Relaxed point defects in SSeZn2 (I-42d)

Each is one defect in a periodic cell, named by the atoms that it adds and removes. Nearby atoms may have rearranged, and its site needn't be the most stable one. Unless it was free, the lattice is the bulk crystal's, which may come from another functional.

One S vacancy (S11Se12Zn24, charge +2), relaxed in r2SCAN:
47
Lattice="2.7634 -8.2902 -5.5224 2.7634 8.2902 -5.5224 8.2902 -2.7634 5.5224" pbc="T T T"
S 5.543 -2.824 -8.235
Se 8.315 -0.04 -8.247
S 5.495 2.825 -8.236
Zn 6.888 -1.476 -6.871
Zn 4.175 1.462 -6.867
Zn 4.121 -4.068 -6.825
Se 5.553 -5.547 -5.536
S 8.281 -2.768 -5.516
S 2.761 -2.741 -5.515
Se 5.56 0.016 -5.521
Se 11.065 -0.015 -5.49
S 8.288 2.75 -5.524
Se 5.482 5.535 -5.476
Zn 4.11 -1.38 -4.172
Zn 7.016 -4.141 -4.124
Zn 9.545 -1.399 -4.144
Zn 7.021 1.382 -4.122
Zn 4.018 4.078 -4.132
Zn 12.186 -4.498 -3.789
Zn 4.397 -6.557 -3.747
S 8.303 -5.544 -2.763
Se 5.513 -2.778 -2.755
S 2.805 0.023 -2.802
S 8.303 -0.008 -2.76
Se 11.001 2.749 -2.795
Se 5.527 2.759 -2.764
S 8.245 5.5 -2.818
Se 11.045 -2.73 -2.738
Zn 9.333 -9.428 -1.759
Zn 1.713 -1.631 -1.758
Zn 9.643 -4.234 -1.367
Zn 6.913 -1.302 -1.411
Zn 9.697 1.235 -1.378
Zn 4.197 1.265 -1.388
Zn 6.855 4.262 -1.395
Zn 6.932 -6.806 -1.348
Zn 4.155 -4.201 -1.315
Se 8.296 2.773 -0.071
Se 8.278 -2.761 -0.012
S 5.553 -0.01 -0.012
S 11.052 -0.031 -0.001
Zn 9.775 -6.884 1.348
Zn 6.814 -4.132 1.323
Zn 4.235 -1.353 1.316
Zn 9.751 -1.418 1.337
Zn 6.821 1.403 1.341
Se 8.331 0.019 2.734

One S vacancy (S11Se12Zn24, charge -2), relaxed in r2SCAN:
47
Lattice="2.7634 -8.2902 -5.5224 2.7634 8.2902 -5.5224 8.2902 -2.7634 5.5224" pbc="T T T"
S 5.44 -2.627 -8.462
Zn 4.146 -4.001 -7.028
Zn 6.875 -1.497 -6.991
Zn 4.171 1.492 -6.971
Se 5.59 -5.396 -5.577
S 8.319 -2.738 -5.56
S 2.763 -2.779 -5.509
Se 5.53 -0.008 -5.547
Zn 4.213 -7.296 -4.644
Zn 12.392 -3.754 -4.613
Zn 6.983 1.385 -4.16
Zn 4.015 4.211 -4.19
Zn 7.055 -4.112 -4.148
Zn 4.043 -1.375 -4.145
Zn 9.603 -1.34 -4.141
S 2.843 -5.664 -2.902
S 8.301 -5.545 -2.751
Se 5.528 -2.772 -2.756
S 2.786 0.016 -2.779
S 8.278 0.02 -2.763
Se 5.494 2.785 -2.813
Se 5.562 -8.294 -2.749
Se 11.006 -2.763 -2.736
S 8.298 5.488 -2.746
Zn 4.106 -4.326 -1.454
Zn 9.669 -4.243 -1.351
Zn 6.903 -1.286 -1.37
Zn 4.138 1.329 -1.4
Zn 9.686 1.352 -1.401
Zn 6.923 4.177 -1.397
Zn 6.944 -6.855 -1.348
Zn 1.417 -0.715 -0.858
Zn 9.661 -10.34 -0.835
Se 2.763 -2.778 -0.071
Se 8.355 -8.271 0.048
S 5.542 -5.539 0.002
Se 8.281 -2.762 0.015
S 5.482 -0.031 0.005
S 11.044 -0.012 -0.026
Se 8.2 2.647 0.045
Zn 6.841 -4.185 1.439
Zn 4.212 -1.468 1.402
Zn 9.746 -1.347 1.421
Zn 9.755 -6.88 1.507
Zn 6.819 1.222 1.488
Se 8.365 -5.383 2.915
Se 8.237 -0.154 2.936

One S vacancy (S11Se12Zn24, charge +1, atomic moments summing to 0.4 μB), loosely relaxed in r2SCAN:
47
Lattice="2.7634 -8.2902 -5.5224 2.7634 8.2902 -5.5224 8.2902 -2.7634 5.5224" pbc="T T T"
S 5.539 -2.77 -8.281
Se 8.293 -0.029 -8.265
S 5.503 2.79 -8.27
Zn 4.141 -4.049 -6.892
Zn 6.894 -1.481 -6.876
Zn 4.151 1.47 -6.888
Se 5.537 -5.54 -5.549
S 8.291 -2.773 -5.519
Se 5.533 0.007 -5.521
Se 11.084 -0.039 -5.523
S 2.764 2.75 -5.518
S 8.285 2.751 -5.53
Se 5.487 5.554 -5.513
Zn 7.006 -4.149 -4.138
Zn 4.067 -1.387 -4.148
Zn 9.563 -1.388 -4.144
Zn 7.006 1.38 -4.134
Zn 4.042 4.122 -4.137
Zn 4.224 -6.737 -3.956
Zn 12.423 -4.251 -4.041
S 8.293 -5.539 -2.764
Se 5.518 -2.775 -2.761
Se 11.059 -2.747 -2.765
S 2.763 0.002 -2.767
S 8.292 -0.009 -2.764
Se 5.529 2.766 -2.759
Se 11.02 2.759 -2.774
Zn 9.614 -9.735 -1.482
Zn 1.424 -1.362 -1.488
Zn 6.925 -6.822 -1.364
Zn 4.143 -4.217 -1.354
Zn 9.663 -4.237 -1.385
Zn 6.91 -1.302 -1.397
Zn 4.175 1.267 -1.393
Zn 9.679 1.257 -1.382
Zn 6.9 4.247 -1.383
S 11.054 -5.525 -0.005
Se 8.295 -2.76 -0.01
S 5.541 -0.009 -0.005
Se 8.301 2.762 -0.026
Zn 6.817 -4.142 1.341
Zn 4.238 -1.369 1.349
Zn 9.76 -6.896 1.355
Zn 9.756 -1.392 1.37
Zn 6.818 1.378 1.379
S 5.515 -2.782 2.73
Se 8.303 -0.008 2.77

One S vacancy (S11Se12Zn24, charge -1, atomic moments summing to 0.6 μB), relaxed in r2SCAN:
47
Lattice="2.7634 -8.2902 -5.5224 2.7634 8.2902 -5.5224 8.2902 -2.7634 5.5224" pbc="T T T"
S 5.446 -2.644 -8.441
Se 8.277 -0.019 -8.312
Zn 4.136 -4.014 -7.006
Zn 6.867 -1.502 -6.963
Zn 4.167 1.5 -6.955
Se 5.522 -5.48 -5.567
S 8.278 -2.764 -5.542
Se 5.513 -0.006 -5.536
Zn 4.058 -7.264 -4.564
Zn 12.537 -3.801 -4.519
Zn 9.571 -1.35 -4.151
Zn 6.982 1.383 -4.157
Zn 4.036 4.201 -4.172
Zn 6.99 -4.148 -4.144
Zn 4.024 -1.381 -4.131
S 2.833 -5.648 -2.893
S 8.296 -5.537 -2.762
Se 11.048 -2.746 -2.789
S 8.283 0.022 -2.759
Se 5.507 2.786 -2.791
Se 5.512 -2.769 -2.75
S 2.752 0.005 -2.729
S 8.34 5.498 -2.7
Zn 6.922 -6.861 -1.397
Zn 4.11 -4.307 -1.435
Zn 9.684 -4.224 -1.392
Zn 6.908 -1.289 -1.37
Zn 4.149 1.317 -1.391
Zn 9.687 1.338 -1.391
Zn 6.917 4.2 -1.378
Zn 1.298 -0.879 -0.981
Zn 9.794 -10.195 -0.944
Se 8.346 -8.304 0.018
S 5.548 -5.545 0
S 11.047 -5.531 -0.007
Se 8.298 -2.762 0.006
Se 2.767 -2.739 -0.034
S 5.518 -0.012 0.014
S 11.052 -0.007 -0.01
Se 8.27 2.724 0.045
Zn 6.85 -4.179 1.431
Zn 4.263 -1.441 1.425
Zn 9.755 -1.353 1.423
Zn 9.771 -6.892 1.453
Zn 6.838 1.285 1.469
Se 8.374 -5.411 2.9
Se 8.236 -0.137 2.911

One S vacancy (S11Se12Zn24, charge -3, atomic moments summing to 0.5 μB), relaxed in r2SCAN:
47
Lattice="2.7634 -8.2902 -5.5224 2.7634 8.2902 -5.5224 8.2902 -2.7634 5.5224" pbc="T T T"
S 5.473 -2.657 -8.37
Zn 4.179 -4.057 -6.989
Zn 6.933 -1.496 -6.962
Zn 4.155 1.535 -6.935
Se 5.556 0.01 -5.563
Se 5.524 -5.503 -5.514
S 2.767 -2.788 -5.52
S 8.316 -2.756 -5.514
Zn 3.929 -7.511 -4.614
Zn 12.549 -3.671 -4.403
Zn 7.007 -4.164 -4.16
Zn 4.077 -1.382 -4.194
Zn 6.978 1.408 -4.154
Zn 4.041 4.255 -4.187
Zn 9.623 -1.333 -4.135
S 2.849 0.042 -2.857
Se 5.555 -8.294 -2.759
S 2.821 -5.618 -2.835
Se 5.532 -2.761 -2.762
S 8.279 0.041 -2.761
Se 5.513 2.825 -2.791
S 8.285 5.503 -2.767
S 8.294 -5.559 -2.749
Se 10.968 -2.732 -2.655
Zn 4.079 -4.271 -1.422
Zn 6.903 -1.274 -1.373
Zn 4.127 1.346 -1.4
Zn 9.674 1.387 -1.39
Zn 6.966 4.212 -1.36
Zn 6.96 -6.909 -1.338
Zn 9.64 -4.256 -1.333
Zn 1.232 -0.653 -1.132
Se 2.714 -2.701 -0.108
Se 8.397 -8.356 -0.001
S 5.535 -5.543 -0.018
Se 8.259 -2.754 0.029
S 5.491 -0.008 -0.007
S 11.039 0.036 -0.006
Se 8.265 2.727 0.083
Zn 6.792 -4.184 1.431
Zn 4.198 -1.455 1.381
Zn 9.745 -1.324 1.415
Zn 6.859 1.273 1.439
Zn 9.74 -6.934 1.459
Se 8.346 -5.432 2.827
Se 8.246 -0.104 2.886
Zn 7.15 -2.28 4.642

One Se vacancy (S12Se11Zn24, charge +2), loosely relaxed in r2SCAN:
47
Lattice="2.7634 -8.2902 -5.5224 2.7634 8.2902 -5.5224 8.2902 -2.7634 5.5224" pbc="T T T"
S 5.512 -2.784 -8.31
Se 8.271 0.03 -8.263
Zn 7.209 -1.792 -7.204
Zn 3.845 1.778 -7.236
Zn 4.158 -4.104 -6.92
Se 5.521 -5.543 -5.526
S 8.285 -2.788 -5.489
S 2.765 2.746 -5.511
Zn 4.033 -6.932 -4.179
Zn 12.542 -4.129 -4.181
Zn 9.615 -1.38 -4.181
Zn 4.071 4.152 -4.195
Zn 6.976 -4.195 -4.143
Zn 3.739 -1.687 -3.845
Zn 7.32 1.685 -3.832
S 2.795 -5.507 -2.783
S 8.283 -5.526 -2.752
Se 11.052 -2.796 -2.76
Se 5.548 -2.745 -2.768
S 2.764 0.025 -2.758
S 8.322 -0.031 -2.757
Se 5.497 2.755 -2.765
S 8.272 5.511 -2.763
Zn 9.668 -9.77 -1.421
Zn 6.936 -6.819 -1.359
Zn 4.142 -4.207 -1.36
Zn 9.635 -4.232 -1.37
Zn 1.361 -1.276 -1.38
Zn 6.893 -1.256 -1.354
Zn 9.679 1.313 -1.354
Zn 6.927 4.221 -1.359
Zn 4.158 1.269 -1.34
Se 8.306 -8.298 -0.018
S 5.541 -5.507 -0.013
S 11.056 -5.543 -0.041
Se 2.767 -2.736 -0.007
Se 8.289 -2.745 -0.02
S 5.528 0.002 0.023
Se 8.29 2.756 0.014
Zn 9.741 -6.903 1.351
Zn 6.847 -4.104 1.382
Zn 4.245 -1.376 1.391
Zn 9.733 -1.394 1.372
Zn 6.813 1.383 1.406
Se 8.29 -0.006 2.75
Se 8.287 -5.524 2.758
S 8.275 -2.76 5.501

One Se vacancy (S12Se11Zn24, charge -2), relaxed in r2SCAN:
47
Lattice="2.7634 -8.2902 -5.5224 2.7634 8.2902 -5.5224 8.2902 -2.7634 5.5224" pbc="T T T"
S 5.612 -2.663 -8.166
S 5.504 2.689 -8.224
Zn 4.164 -3.983 -6.933
Zn 7.046 -0.81 -6.276
Zn 4.024 0.708 -6.092
Se 5.539 -5.512 -5.568
S 8.324 -2.78 -5.58
S 13.786 -2.764 -5.505
Se 11.01 0.018 -5.539
S 2.803 2.748 -5.451
Se 5.521 5.518 -5.531
Zn 7.042 0.993 -4.637
Zn 4.012 -1.069 -4.478
Zn 6.968 -4.064 -4.194
Zn 4.034 -6.848 -4.135
Zn 12.556 -4.187 -4.07
Zn 9.614 -1.452 -4.121
Zn 4.046 4.164 -4.038
Se 5.444 -2.592 -2.941
Se 5.608 2.61 -2.927
Se 5.525 -8.266 -2.796
S 8.276 -5.487 -2.833
S 8.339 -0.018 -2.774
Se 11.036 2.754 -2.761
Se 11.113 -2.76 -2.711
S 2.695 0.004 -2.718
Zn 4.126 -4.18 -1.533
Zn 6.912 -1.292 -1.456
Zn 6.887 4.148 -1.477
Zn 9.639 -9.762 -1.364
Zn 6.891 -6.763 -1.447
Zn 9.695 -4.264 -1.424
Zn 1.353 -1.293 -1.353
Zn 9.718 1.217 -1.366
Zn 4.161 1.305 -1.45
S 5.538 -5.433 -0.1
S 10.989 -5.594 0.005
Se 8.304 -2.752 -0.037
S 5.528 -0.014 -0.028
Se 8.328 2.76 -0.021
Zn 6.826 -4.152 1.335
Zn 6.815 1.397 1.33
Zn 9.784 -6.997 1.44
Zn 4.212 -1.381 1.365
Zn 9.735 -1.347 1.415
S 5.532 -2.774 2.734
Se 8.242 0.031 2.776

One Se vacancy (S12Se11Zn24, charge +1, atomic moments summing to 0.3 μB), loosely relaxed in r2SCAN:
47
Lattice="2.7634 -8.2902 -5.5224 2.7634 8.2902 -5.5224 8.2902 -2.7634 5.5224" pbc="T T T"
S 5.528 -2.757 -8.282
Se 8.259 0.015 -8.257
S 5.539 2.746 -8.28
Zn 6.957 -1.53 -6.953
Zn 4.098 1.521 -6.959
Zn 4.157 -4.075 -6.918
Se 5.527 -5.533 -5.526
S 8.271 -2.758 -5.51
S 2.781 2.741 -5.518
Zn 4.042 -6.923 -4.164
Zn 12.529 -4.142 -4.157
Zn 9.615 -1.392 -4.159
Zn 4.061 4.161 -4.168
Zn 6.99 -4.164 -4.144
Zn 3.968 -1.473 -4.095
Zn 7.133 1.513 -4.034
S 8.283 -5.527 -2.758
Se 5.538 -2.728 -2.79
S 2.784 0 -2.789
S 8.304 -0.016 -2.783
Se 5.502 2.746 -2.774
S 8.273 5.521 -2.766
Se 11.069 -2.783 -2.735
Zn 9.668 -9.77 -1.405
Zn 6.915 -6.819 -1.374
Zn 4.14 -4.207 -1.403
Zn 9.651 -4.24 -1.371
Zn 1.38 -1.285 -1.389
Zn 6.908 -1.273 -1.375
Zn 4.143 1.268 -1.36
Zn 9.683 1.297 -1.374
Zn 6.907 4.235 -1.374
Se 8.298 -8.294 -0.015
S 5.519 -5.513 -0.025
S 11.06 -5.543 -0.023
Se 2.77 -2.752 -0.013
Se 8.286 -2.757 -0.009
S 5.525 -0.009 0.009
Se 8.287 2.758 -0.001
Zn 9.754 -6.921 1.376
Zn 6.817 -4.13 1.382
Zn 4.222 -1.375 1.391
Zn 9.75 -1.39 1.374
Zn 6.811 1.38 1.392
Se 8.289 -5.525 2.754
Se 8.29 -0.004 2.754
S 8.283 -2.77 5.507

One Se vacancy (S12Se11Zn24, charge -1, atomic moments summing to 0.6 μB), relaxed in r2SCAN:
47
Lattice="2.7634 -8.2902 -5.5224 2.7634 8.2902 -5.5224 8.2902 -2.7634 5.5224" pbc="T T T"
Se 8.277 0.013 -8.251
S 5.487 2.624 -8.158
S 5.616 -2.632 -8.14
Zn 4.169 -3.996 -6.921
Zn 6.838 -0.97 -6.434
Zn 4.266 0.933 -6.342
Se 5.531 -5.524 -5.542
S 8.279 -2.736 -5.541
S 2.821 2.738 -5.472
Zn 6.935 1.039 -4.559
Zn 4.078 -1.062 -4.517
Zn 6.969 -4.082 -4.155
Zn 4.042 -6.886 -4.113
Zn 12.564 -4.172 -4.1
Zn 9.622 -1.434 -4.112
Zn 4.055 4.188 -4.052
Se 5.431 -2.615 -2.929
Se 5.587 2.642 -2.899
S 8.282 -5.503 -2.811
S 2.754 0.008 -2.807
S 8.285 -0.023 -2.808
Se 11.052 2.747 -2.765
Se 11.119 -2.776 -2.69
Zn 4.126 -4.197 -1.503
Zn 9.653 -9.764 -1.367
Zn 6.921 -6.78 -1.409
Zn 9.676 -4.267 -1.403
Zn 1.392 -1.285 -1.4
Zn 6.877 -1.31 -1.444
Zn 9.699 1.228 -1.389
Zn 4.148 1.3 -1.438
Zn 6.873 4.195 -1.445
S 5.497 -5.503 -0.074
Se 8.289 -8.275 0.011
S 11.034 -5.552 0.015
Se 2.763 -2.761 -0.014
Se 8.271 -2.766 -0.029
S 0.004 -0.003 -0.005
S 5.514 -0.007 -0.016
Se 8.319 2.766 -0.022
Zn 6.817 1.392 1.341
Zn 6.8 -4.181 1.351
Zn 4.211 -1.381 1.38
Zn 9.729 -1.348 1.383
Zn 9.811 -6.994 1.466
S 5.528 -2.774 2.743
Se 8.265 0.029 2.774

One Se vacancy (S12Se11Zn24, charge -3, atomic moments summing to 0.5 μB), relaxed in r2SCAN:
47
Lattice="2.7634 -8.2902 -5.5224 2.7634 8.2902 -5.5224 8.2902 -2.7634 5.5224" pbc="T T T"
Se 8.295 -0.014 -8.289
S 5.593 -2.66 -8.165
S 5.533 2.706 -8.242
Zn 4.157 -4.002 -6.93
Zn 6.785 -1.012 -6.322
Zn 4.368 0.828 -5.911
Se 5.543 -5.516 -5.555
S 8.355 -2.792 -5.504
S 13.794 -2.763 -5.498
Se 11.01 -0.01 -5.523
S 2.767 2.798 -5.466
Zn 6.757 1.068 -4.912
Zn 4.053 -1.141 -4.576
Zn 6.986 -4.085 -4.169
Zn 4.072 -6.873 -4.11
Zn 9.611 -1.451 -4.051
Zn 12.519 -4.147 -4.046
Zn 4.022 4.167 -4.044
Se 5.456 -2.621 -2.921
Se 5.588 2.685 -2.875
S 8.305 -5.503 -2.816
S 8.263 0.033 -2.846
Se 11.041 2.761 -2.765
S 2.723 -0.021 -2.729
Se 11.166 -2.707 -2.627
Zn 4.161 -4.189 -1.516
Zn 6.925 -1.271 -1.48
Zn 4.159 1.322 -1.464
Zn 9.64 -9.769 -1.363
Zn 6.908 -6.792 -1.444
Zn 9.721 -4.232 -1.423
Zn 1.368 -1.285 -1.356
Zn 9.664 1.222 -1.402
Zn 6.859 4.176 -1.423
S 5.576 -5.439 -0.114
S 10.959 -5.631 -0.018
Se 2.764 -2.777 -0.012
Se 8.307 -2.736 -0.041
S 5.529 -0.007 -0.037
Se 8.327 2.774 -0.004
Zn 6.832 -4.146 1.327
Zn 6.821 1.387 1.328
Zn 9.777 -7.01 1.438
Zn 4.212 -1.368 1.359
Zn 9.797 -1.37 1.386
S 5.528 -2.779 2.736
Se 8.259 0 2.76

One Zn vacancy (S12Se12Zn23, charge -2), loosely relaxed in r2SCAN:
47
Lattice="2.7634 -8.2902 -5.5224 2.7634 8.2902 -5.5224 8.2902 -2.7634 5.5224" pbc="T T T"
S 5.538 -2.756 -8.283
Zn 6.996 -1.416 -6.976
Zn 4.239 -4.097 -6.854
Zn 4.183 1.539 -6.938
S 2.788 -8.265 -5.512
Se 5.466 -5.593 -5.451
S 2.774 -2.774 -5.524
S 8.296 -2.764 -5.524
Se 5.528 -0.007 -5.539
Zn 6.949 -4.189 -4.218
Zn 12.596 -4.094 -4.186
Zn 9.629 -1.391 -4.166
Zn 6.99 1.38 -4.161
Zn 4.061 4.18 -4.159
Zn 4.053 -1.378 -4.138
Se 5.457 -8.212 -2.849
S 2.784 -5.557 -2.778
S 8.281 -5.525 -2.768
Se 5.528 -2.763 -2.759
Se 11.066 -2.768 -2.751
S 2.758 -0.002 -2.759
S 8.304 -0.011 -2.78
Se 5.52 2.766 -2.766
Zn 9.711 -9.837 -1.356
Zn 6.868 -6.901 -1.443
Zn 4.081 -4.274 -1.428
Zn 9.688 -4.261 -1.399
Zn 6.897 -1.285 -1.388
Zn 9.67 1.311 -1.391
Zn 6.913 4.24 -1.385
Zn 1.315 -1.258 -1.345
Zn 4.091 1.351 -1.33
Se 8.317 -8.287 -0.022
S 5.524 -5.545 -0.021
Se 8.297 -2.768 -0.01
Se 2.781 -2.744 -0.014
S 5.523 -0.009 -0.001
S 11.038 0.005 0.008
Se 8.289 2.766 0.014
Zn 9.819 -6.964 1.421
Zn 6.8 -4.168 1.363
Zn 9.749 -1.373 1.401
Zn 6.803 1.371 1.39
Zn 4.179 -1.326 1.453
Se 8.289 -5.531 2.736
S 5.525 -2.773 2.737
Se 8.285 0.011 2.777

One Zn vacancy (S12Se12Zn23, charge -1, atomic moments summing to 0.7 μB), loosely relaxed in r2SCAN:
47
Lattice="2.7634 -8.2902 -5.5224 2.7634 8.2902 -5.5224 8.2902 -2.7634 5.5224" pbc="T T T"
S 5.524 -2.775 -8.28
S 5.542 2.732 -8.283
Zn 6.931 -1.423 -6.97
Zn 4.216 -4.109 -6.852
Zn 4.169 1.53 -6.928
S 8.29 -2.749 -5.551
S 2.793 -8.274 -5.495
S 2.773 -2.787 -5.512
Se 5.521 -0.002 -5.532
S 8.283 2.754 -5.531
Se 5.47 -5.613 -5.423
Zn 6.955 -4.175 -4.222
Zn 12.577 -4.105 -4.189
Zn 9.612 -1.393 -4.161
Zn 4.057 4.171 -4.16
Zn 4.048 -1.383 -4.129
Zn 6.987 1.377 -4.149
Se 5.507 -8.229 -2.814
S 8.299 -5.509 -2.773
Se 5.528 -2.767 -2.758
Se 11.066 -2.763 -2.759
S 2.764 0.001 -2.757
S 8.303 -0.011 -2.778
Se 5.513 2.767 -2.767
Zn 9.721 -9.841 -1.36
Zn 6.89 -6.828 -1.428
Zn 4.093 -4.269 -1.422
Zn 9.704 -4.251 -1.394
Zn 6.907 -1.295 -1.394
Zn 1.32 -1.247 -1.359
Zn 9.669 1.308 -1.393
Zn 6.908 4.234 -1.394
Zn 4.095 1.351 -1.334
Se 8.303 -8.298 -0.036
Se 8.307 -2.767 -0.01
Se 2.769 -2.745 -0.018
S 5.535 -0.006 -0.007
S 11.036 0.008 0.004
Se 8.286 2.766 0.007
Zn 9.806 -6.967 1.408
Zn 6.81 -4.151 1.357
Zn 9.761 -1.377 1.395
Zn 4.207 -1.347 1.388
Zn 6.812 1.374 1.388
Se 8.289 -5.527 2.74
S 5.518 -2.763 2.741
Se 8.288 0.002 2.778

One interstitial S atom (S13Se12Zn24, charge -2), loosely relaxed in r2SCAN:
49
Lattice="2.7634 -8.2902 -5.5224 2.7634 8.2902 -5.5224 8.2902 -2.7634 5.5224" pbc="T T T"
S 5.578 -0.002 -10.989
S 5.538 -2.762 -8.274
Se 8.254 0.009 -8.229
Zn 6.882 -1.482 -6.883
Zn 4.195 1.503 -6.938
Zn 4.23 -4.008 -6.769
S 8.275 -2.767 -5.554
Se 5.459 -0.044 -5.569
Se 5.603 -5.474 -5.453
S 3.039 2.761 -5.475
S 2.814 -2.775 -5.437
Zn 6.925 1.387 -4.283
Zn 4.111 -6.883 -4.16
Zn 9.583 -1.384 -4.215
Zn 7.096 -4.15 -4.087
Zn 12.535 -4.048 -4.058
Zn 4.028 -1.339 -4.083
Zn 4.154 4.152 -4.089
S 8.247 0.022 -3.074
S 8.371 -5.634 -2.83
S 2.801 -5.512 -2.807
Se 5.556 -2.739 -2.772
S 2.662 0.028 -2.813
Se 11.009 -2.711 -2.71
Se 11.003 2.688 -2.673
Se 5.58 2.753 -2.724
Zn 6.935 -6.796 -1.399
Zn 9.739 -4.397 -1.41
Zn 4.14 -4.182 -1.415
Zn 1.355 -1.291 -1.393
Zn 6.942 -1.27 -1.365
Zn 4.013 1.329 -1.445
Zn 6.942 4.345 -1.437
Zn 9.697 -9.788 -1.323
Zn 9.581 1.212 -1.295
S 5.473 -5.532 -0.076
S 5.215 0.015 -0.064
Se 8.305 -8.276 -0.011
Se 8.283 -3.155 -0.044
Se 2.76 -2.744 -0.013
S 8.257 -0.077 0.012
Se 8.315 3.073 0.006
Zn 9.641 -1.353 1.287
Zn 6.92 1.27 1.268
Zn 9.732 -6.888 1.404
Zn 6.789 -4.273 1.4
Zn 4.165 -1.346 1.38
S 5.568 -2.706 2.69
Se 8.359 0.031 3.103

One interstitial S atom (S13Se12Zn24, charge -1, atomic moments summing to 0.7 μB), loosely relaxed in r2SCAN:
49
Lattice="2.7634 -8.2902 -5.5224 2.7634 8.2902 -5.5224 8.2902 -2.7634 5.5224" pbc="T T T"
S 5.56 -2.76 -8.318
Se 8.271 0.005 -8.275
Zn 4.268 1.464 -6.966
Zn 6.897 -1.462 -6.907
Zn 4.254 -3.959 -6.818
S 3 2.714 -5.566
Se 5.592 -5.447 -5.481
S 8.287 -2.722 -5.534
Se 5.533 -0.024 -5.518
Se 11.034 -0.005 -5.497
S 8.257 2.722 -5.546
S 2.816 -2.779 -5.447
Zn 4.113 -6.886 -4.196
Zn 4.119 4.136 -4.171
Zn 7.052 -4.089 -4.094
Zn 12.554 -4.072 -4.114
Zn 4.08 -1.383 -4.092
Zn 9.573 -1.38 -4.112
Zn 6.989 1.364 -4.143
S 8.308 -5.599 -2.829
S 2.826 -5.519 -2.826
S 2.69 -0.006 -2.833
S 8.275 -0.007 -2.793
Se 5.55 2.793 -2.758
Se 11.06 -2.754 -2.724
Se 5.575 -2.723 -2.711
Se 10.985 2.67 -2.673
Zn 9.771 -4.426 -1.457
Zn 3.975 1.389 -1.509
Zn 6.905 4.404 -1.487
Zn 6.917 -6.829 -1.39
Zn 4.17 -4.227 -1.411
Zn 1.343 -1.317 -1.434
Zn 9.632 -9.81 -1.335
Zn 6.96 -1.275 -1.211
Zn 9.554 1.203 -1.155
S 5.21 0.055 -0.162
Se 8.313 -3.147 -0.105
Se 2.763 -2.758 -0.055
Se 8.27 3.079 -0.064
S 0.048 -0.002 0.005
S 8.208 -0.067 0.454
Zn 9.802 -1.545 1.149
Zn 6.679 1.48 1.114
Zn 4.172 -1.331 1.311
Zn 9.732 -6.89 1.412
Zn 6.818 -4.262 1.406
S 5.558 -2.683 2.639
Se 8.334 0.036 3.134

One interstitial Se atom (S12Se13Zn24, charge -2), loosely relaxed in r2SCAN:
49
Lattice="2.7634 -8.2902 -5.5224 2.7634 8.2902 -5.5224 8.2902 -2.7634 5.5224" pbc="T T T"
S 5.007 -1.469 -7.706
Zn 4.354 0.825 -7.274
Zn 4.081 -3.92 -6.94
Zn 7.004 -1.274 -6.773
S 3.053 2.32 -6.015
Se 5.492 -5.503 -5.57
S 8.202 -2.792 -5.586
Se 10.929 0.005 -5.452
Se 5.746 0.153 -5.194
Zn 4.329 3.722 -4.626
Zn 12.445 -4.308 -4.263
Zn 4.076 -6.972 -4.25
Zn 6.954 -4.161 -4.164
Zn 4.094 -1.304 -4.162
Zn 9.333 -1.321 -4.172
Zn 7.173 1.524 -3.922
Se 2.292 4.09 -3.57
Se 10.707 -2.84 -3.067
Se 5.586 -8.267 -2.804
S 2.808 -5.648 -2.848
S 8.248 -5.497 -2.76
Se 5.516 -2.773 -2.769
S 2.742 0.055 -2.799
Se 11.026 2.735 -2.757
S 8.212 5.45 -2.772
Se 5.549 2.797 -2.747
S 8.286 0.003 -2.64
Zn 4.159 -4.318 -1.461
Zn 1.361 -1.267 -1.472
Zn 6.921 -6.799 -1.394
Zn 9.621 -4.149 -1.369
Zn 4.119 1.328 -1.433
Zn 9.455 -9.859 -1.276
Zn 6.884 -1.324 -1.33
Zn 9.841 1.117 -1.306
Zn 6.868 4.21 -1.348
Se 2.804 -2.766 -0.123
Se 8.213 2.636 -0.112
S 5.569 -5.493 0.012
S 5.46 -0.004 -0.022
S 11.005 5.446 -0.047
S 10.984 -5.485 0.062
Se 8.347 -2.642 0.096
Zn 9.754 -6.957 1.406
Zn 6.875 -4.089 1.369
Zn 4.229 -1.425 1.361
Zn 6.766 1.336 1.425
Zn 9.907 -0.996 1.468
Se 7.946 -0.086 2.949

One interstitial Se atom (S12Se13Zn24, charge -1, atomic moments summing to 0.7 μB), loosely relaxed in r2SCAN:
49
Lattice="2.7634 -8.2902 -5.5224 2.7634 8.2902 -5.5224 8.2902 -2.7634 5.5224" pbc="T T T"
S 5.112 -1.899 -7.5
Zn 4.271 1.151 -7.143
Zn 4.086 -4.008 -6.873
Zn 7.083 -1.279 -6.708
Se 5.519 -5.525 -5.578
S 8.295 -2.768 -5.492
Se 10.989 -0.015 -5.489
Se 5.618 0.181 -5.334
Zn 4.34 3.804 -4.588
Zn 4.072 -6.962 -4.238
Zn 12.538 -4.342 -4.174
Zn 6.975 -4.161 -4.166
Zn 4.039 -1.339 -4.209
Zn 9.506 -1.352 -4.087
Zn 7.114 1.506 -4.02
Se 2.291 4.322 -3.663
Se 10.935 -2.841 -2.921
Se 5.564 -8.274 -2.797
S 2.806 -5.602 -2.841
S 8.274 -5.517 -2.777
Se 5.515 -2.749 -2.826
S 2.717 0.038 -2.822
Se 5.527 2.782 -2.77
S 8.231 5.465 -2.792
S 8.263 0.002 -2.715
Se 10.991 2.745 -2.737
Zn 4.189 -4.278 -1.487
Zn 1.355 -1.281 -1.457
Zn 4.116 1.288 -1.454
Zn 6.933 -6.81 -1.405
Zn 9.645 -4.204 -1.379
Zn 6.86 -1.302 -1.382
Zn 6.834 4.253 -1.398
Zn 9.535 -9.882 -1.309
Zn 9.682 1.231 -1.314
S 11.157 -0.314 -0.373
Se 2.831 -2.758 -0.142
Se 8.148 2.728 -0.102
S 5.56 -5.503 -0.026
Se 8.294 -2.7 0.01
S 5.467 -0.007 -0.027
S 11.022 5.422 0.006
S 10.924 -5.53 0.081
Zn 9.704 -6.944 1.434
Zn 6.851 -4.119 1.354
Zn 4.23 -1.415 1.359
Zn 9.772 -1.177 1.38
Zn 6.786 1.336 1.391
Se 8.057 -0.113 2.878
